Relaxed structures: Pm-3m CoAl(111) on Fm-3m ZrO2(111)

3 cells of CoAl(111) on 4 of ZrO2(111), with [11-2] along [10-1]; the film is strained by +4.2% and +4.2% in the plane and −1.1% along its normal. The learned potential PET-MAD placed the film on the substrate, for up to three pairs of terminations. DFT then relaxed up to 6 Å on each side of the interface, with the rest of the substrate held and the rest of the film rigid, and the same atoms of each slab alone.

The interface (24 Al, 24 Co, 56 O and 28 Zr atoms), relaxed in r2SCAN+rVV10:
132
Lattice="7.1852 0 0 -3.5926 6.2226 0 0 0 46.08" pbc="T T F"
O 0.003 2.074 6.787
O 3.596 2.074 6.787
O -1.793 5.186 6.787
O 1.799 5.186 6.787
Zr 1.795 3.103 7.581
Zr 5.387 3.103 7.581
Zr -0.002 6.214 7.581
Zr 3.591 6.214 7.581
O 1.798 1.035 8.321
O 5.391 1.035 8.321
O 0.002 4.146 8.321
O 3.595 4.146 8.321
O -1.796 3.109 9.729
O 1.797 3.109 9.729
O -3.592 6.221 9.729
O 0.001 6.221 9.729
Zr 1.792 1.035 10.475
Zr 5.385 1.035 10.475
Zr -0.005 4.146 10.475
Zr 3.588 4.146 10.475
O 0.001 2.072 11.204
O 3.593 2.072 11.204
O -1.796 5.184 11.204
O 1.797 5.184 11.204
O 1.796 1.037 12.673
O 5.389 1.037 12.673
O 0 4.148 12.673
O 3.593 4.148 12.673
Zr 0 2.074 13.407
Zr 3.593 2.074 13.407
Zr -1.796 5.186 13.407
Zr 1.796 5.186 13.407
O 0 0 14.14
O 3.593 0 14.14
O -1.796 3.111 14.14
O 1.796 3.111 14.14
O 0 2.074 15.607
O 3.593 2.074 15.607
O -1.796 5.186 15.607
O 1.796 5.186 15.607
Zr 0 0 16.34
Zr 3.593 0 16.34
Zr -1.796 3.111 16.34
Zr 1.796 3.111 16.34
O 1.796 1.037 17.073
O 5.389 1.037 17.073
O 0 4.148 17.073
O 3.593 4.148 17.073
O 0 0 18.54
O 3.593 0 18.54
O -1.796 3.111 18.54
O 1.796 3.111 18.54
Zr 1.796 1.037 19.273
Zr 5.389 1.037 19.273
Zr 0 4.148 19.273
Zr 3.593 4.148 19.273
O 0 2.074 20.007
O 3.593 2.074 20.007
O -1.796 5.186 20.007
O 1.796 5.186 20.007
O 5.402 1.104 21.41
O 1.778 0.99 21.542
O -0.107 4.122 21.499
O 3.697 4.133 21.47
Zr -0.002 2.071 22.228
Zr 3.583 2.059 22.238
Zr -1.806 5.179 22.192
Zr 1.772 5.191 22.175
O 1.815 3.197 22.811
O 3.722 0.024 22.93
O 3.462 6.204 22.926
O 5.354 2.965 23.134
O -1.77 5.296 24.264
O 0.283 1.983 24.42
O 3.282 1.956 24.509
O 1.762 5.148 24.486
Zr 7.156 0.014 25.04
Zr 5.375 3.12 25.233
Zr 1.824 3.235 25.191
Zr -0.034 6.172 25.178
O 5.383 1.1 25.724
O 3.726 4.207 25.837
O -0.11 4.099 25.872
O 1.635 0.355 26.372
Co 4.56 1.228 27.461
Co 0.673 3.397 27.507
Co -2.855 5.153 27.484
Al 1.983 1.247 27.956
Al 1.963 5.334 28.217
Al -1.635 3.25 28.325
Co -0.377 1.189 29.015
Co 3.147 3.252 28.972
Co -0.463 5.379 29.017
Al 4.353 1.188 29.808
Al 0.778 3.276 29.831
Al -2.83 5.35 29.816
Co 1.965 1.204 30.593
Co 1.966 5.349 30.635
Co -1.628 3.271 30.666
Al -0.42 1.195 31.391
Al 3.155 3.265 31.38
Al -0.435 5.36 31.391
Co 4.364 1.201 32.214
Co 0.765 3.278 32.221
Co -2.826 5.345 32.217
Al 1.965 1.201 33.012
Al -1.628 3.275 33.012
Al 1.965 5.349 33.012
Co -0.43 1.201 33.817
Co 3.162 3.275 33.817
Co -0.43 5.349 33.817
Al 4.359 1.201 34.608
Al 0.766 3.275 34.608
Al -2.826 5.349 34.608
Co 1.965 1.201 35.419
Co -1.627 3.275 35.419
Co 1.965 5.349 35.419
Al -0.431 1.202 36.223
Al 3.162 3.276 36.223
Al -0.431 5.35 36.223
Co 4.36 1.202 36.968
Co 0.768 3.277 36.968
Co -2.825 5.351 36.968
Al 1.964 1.203 37.926
Al -1.629 3.277 37.926
Al 1.964 5.351 37.926
Co -0.428 1.201 38.557
Co 3.164 3.275 38.557
Co -0.428 5.349 38.557
Al 4.358 1.202 39.33
Al 0.765 3.276 39.33
Al -2.827 5.35 39.33

The strained slab of Pm-3m CoAl(111) alone (24 Al and 24 Co atoms), relaxed in r2SCAN+rVV10:
48
Lattice="7.1852 0 0 -3.5926 6.2226 0 0 0 25.6" pbc="T T F"
Co 4.369 1.211 6.909
Co 0.777 3.285 6.909
Co -2.816 5.359 6.909
Al 1.974 1.211 7.518
Al -1.618 3.285 7.518
Al 1.975 5.36 7.518
Co -0.421 1.211 8.315
Co 3.172 3.285 8.315
Co -0.421 5.359 8.315
Al 4.369 1.211 9.163
Al 0.776 3.285 9.163
Al -2.816 5.36 9.163
Co 1.974 1.211 9.964
Co -1.619 3.285 9.964
Co 1.974 5.359 9.964
Al -0.421 1.211 10.72
Al 3.172 3.285 10.72
Al -0.421 5.36 10.72
Co 4.369 1.211 11.56
Co 0.776 3.285 11.56
Co -2.816 5.36 11.56
Al 1.974 1.211 12.35
Al -1.619 3.285 12.35
Al 1.974 5.36 12.35
Co -0.421 1.211 13.154
Co 3.172 3.285 13.154
Co -0.421 5.36 13.154
Al 4.368 1.212 13.946
Al 0.775 3.286 13.946
Al -2.817 5.36 13.946
Co 1.975 1.212 14.756
Co -1.618 3.286 14.756
Co 1.975 5.36 14.756
Al -0.422 1.212 15.56
Al 3.171 3.287 15.56
Al -0.422 5.361 15.56
Co 4.369 1.213 16.306
Co 0.777 3.287 16.306
Co -2.816 5.361 16.306
Al 1.973 1.214 17.263
Al -1.62 3.288 17.263
Al 1.973 5.362 17.263
Co -0.419 1.211 17.895
Co 3.174 3.285 17.895
Co -0.419 5.36 17.895
Al 4.367 1.212 18.668
Al 0.775 3.286 18.668
Al -2.818 5.361 18.668

The interface (24 Al, 24 Co, 56 O and 28 Zr atoms), relaxed in r2SCAN+rVV10:
132
Lattice="7.1852 0 0 -3.5926 6.2226 0 0 0 46.08" pbc="T T F"
O 0.003 2.074 6.69
O 3.596 2.074 6.69
O -1.793 5.186 6.69
O 1.799 5.186 6.69
Zr 1.795 3.103 7.485
Zr 5.387 3.103 7.485
Zr -0.002 6.214 7.485
Zr 3.591 6.214 7.485
O 1.798 1.035 8.225
O 5.391 1.035 8.225
O 0.002 4.146 8.225
O 3.595 4.146 8.225
O -1.796 3.109 9.632
O 1.797 3.109 9.632
O -3.592 6.221 9.632
O 0.001 6.221 9.632
Zr 1.792 1.035 10.378
Zr 5.385 1.035 10.378
Zr -0.005 4.146 10.378
Zr 3.588 4.146 10.378
O 0.001 2.072 11.107
O 3.593 2.072 11.107
O -1.796 5.184 11.107
O 1.797 5.184 11.107
O 1.796 1.037 12.577
O 5.389 1.037 12.577
O 0 4.148 12.577
O 3.593 4.148 12.577
Zr 0 2.074 13.31
Zr 3.593 2.074 13.31
Zr -1.796 5.186 13.31
Zr 1.796 5.186 13.31
O 0 0 14.043
O 3.593 0 14.043
O -1.796 3.111 14.043
O 1.796 3.111 14.043
O 0 2.074 15.51
O 3.593 2.074 15.51
O -1.796 5.186 15.51
O 1.796 5.186 15.51
Zr 0 0 16.243
Zr 3.593 0 16.243
Zr -1.796 3.111 16.243
Zr 1.796 3.111 16.243
O 1.796 1.037 16.977
O 5.389 1.037 16.977
O 0 4.148 16.977
O 3.593 4.148 16.977
O 0 0 18.443
O 3.593 0 18.443
O -1.796 3.111 18.443
O 1.796 3.111 18.443
Zr 1.796 1.037 19.177
Zr 5.389 1.037 19.177
Zr 0 4.148 19.177
Zr 3.593 4.148 19.177
O 0 2.074 19.91
O 3.593 2.074 19.91
O -1.796 5.186 19.91
O 1.796 5.186 19.91
O 1.797 1.037 21.289
O 5.39 0.912 21.424
O 0.107 4.212 21.424
O 3.484 4.21 21.425
Zr -0.018 2.079 22.125
Zr 3.604 2.087 22.126
Zr -1.791 5.168 22.125
Zr 1.796 5.185 22.08
O -1.796 3.111 22.443
O 0.161 0.08 22.945
O 3.442 0.1 22.946
O 1.784 2.931 22.945
O 1.797 5.185 24.177
O -0.246 2.156 24.412
O 3.785 2.249 24.41
O -1.744 4.931 24.411
Zr 7.13 0.091 25.005
Zr 1.903 3.113 25.006
Zr -0.052 6.127 25.006
Zr 5.388 3.111 25.535
O 1.797 1.036 25.578
O 5.233 0.807 25.974
O 0.277 4.13 25.976
O 3.47 4.398 25.977
Co 1.796 1.039 27.568
Al 4.48 1.043 27.652
Al 0.45 3.357 27.653
Al 4.052 4.935 27.653
Co 5.388 3.111 28.402
Co 1.795 5.186 28.642
Al -0.491 1.037 29.059
Al 2.94 3.017 29.058
Al -0.656 5.279 29.059
Co 4.199 1.053 29.978
Co 0.58 3.113 29.978
Co 4.199 5.17 29.978
Al 1.795 1.037 30.692
Al 5.388 3.112 30.768
Al 1.795 5.186 30.849
Co -0.577 1.035 31.53
Co 2.979 3.092 31.53
Co -0.61 5.208 31.53
Al 4.186 1.044 32.362
Al 0.593 3.105 32.362
Al -2.988 5.185 32.362
Co 1.795 1.037 33.159
Co 5.387 3.111 33.159
Co 1.794 5.185 33.159
Al 6.585 1.037 33.964
Al 2.992 3.111 33.964
Al -0.601 5.185 33.964
Co 4.191 1.038 34.753
Co 0.598 3.112 34.753
Co -2.994 5.186 34.753
Al 1.794 1.037 35.592
Al 5.387 3.112 35.592
Al 1.794 5.186 35.592
Co 6.585 1.038 36.339
Co 2.993 3.112 36.339
Co -0.6 5.186 36.339
Al 4.189 1.037 37.141
Al 0.597 3.112 37.141
Al 4.189 5.186 37.141
Co 1.795 1.038 38.003
Co -1.797 3.112 38.003
Co 1.795 5.186 38.003
Al 6.585 1.037 38.808
Al 2.993 3.112 38.808
Al -0.6 5.186 38.808
Co 4.193 1.035 39.378
Co 0.601 3.109 39.378
Co -2.992 5.183 39.378

The strained slab of Pm-3m CoAl(111) alone (24 Al and 24 Co atoms), relaxed in r2SCAN+rVV10:
48
Lattice="7.1852 0 0 -3.5926 6.2226 0 0 0 25.6" pbc="T T F"
Al 4.188 1.036 6.9
Al 0.596 3.11 6.9
Al 4.189 5.186 6.9
Co 1.794 1.034 7.72
Co 5.386 3.108 7.719
Co 1.794 5.182 7.72
Al 6.583 1.034 8.329
Al 2.991 3.109 8.329
Al -0.602 5.183 8.329
Co 4.19 1.034 9.284
Co 0.597 3.109 9.284
Co 4.189 5.183 9.284
Al 1.794 1.035 10.042
Al 5.387 3.109 10.042
Al 1.794 5.183 10.042
Co 6.585 1.035 10.845
Co 2.993 3.109 10.845
Co -0.6 5.184 10.845
Al 4.19 1.035 11.649
Al 0.597 3.109 11.649
Al 4.189 5.183 11.649
Co 1.795 1.034 12.449
Co 5.387 3.109 12.449
Co 1.795 5.183 12.449
Al 6.585 1.034 13.253
Al 2.992 3.109 13.253
Al -0.6 5.183 13.253
Co 4.191 1.035 14.042
Co 0.598 3.109 14.042
Co 4.191 5.184 14.042
Al 1.794 1.035 14.881
Al 5.387 3.109 14.881
Al 1.794 5.183 14.881
Co 6.585 1.035 15.629
Co 2.993 3.109 15.629
Co -0.6 5.184 15.629
Al 4.189 1.035 16.43
Al 0.597 3.109 16.43
Al 4.189 5.183 16.43
Co 1.796 1.035 17.292
Co 5.388 3.109 17.292
Co 1.796 5.184 17.292
Al 6.586 1.035 18.098
Al 2.993 3.109 18.098
Al -0.6 5.183 18.098
Co 4.194 1.032 18.668
Co 0.601 3.107 18.668
Co -2.992 5.181 18.668
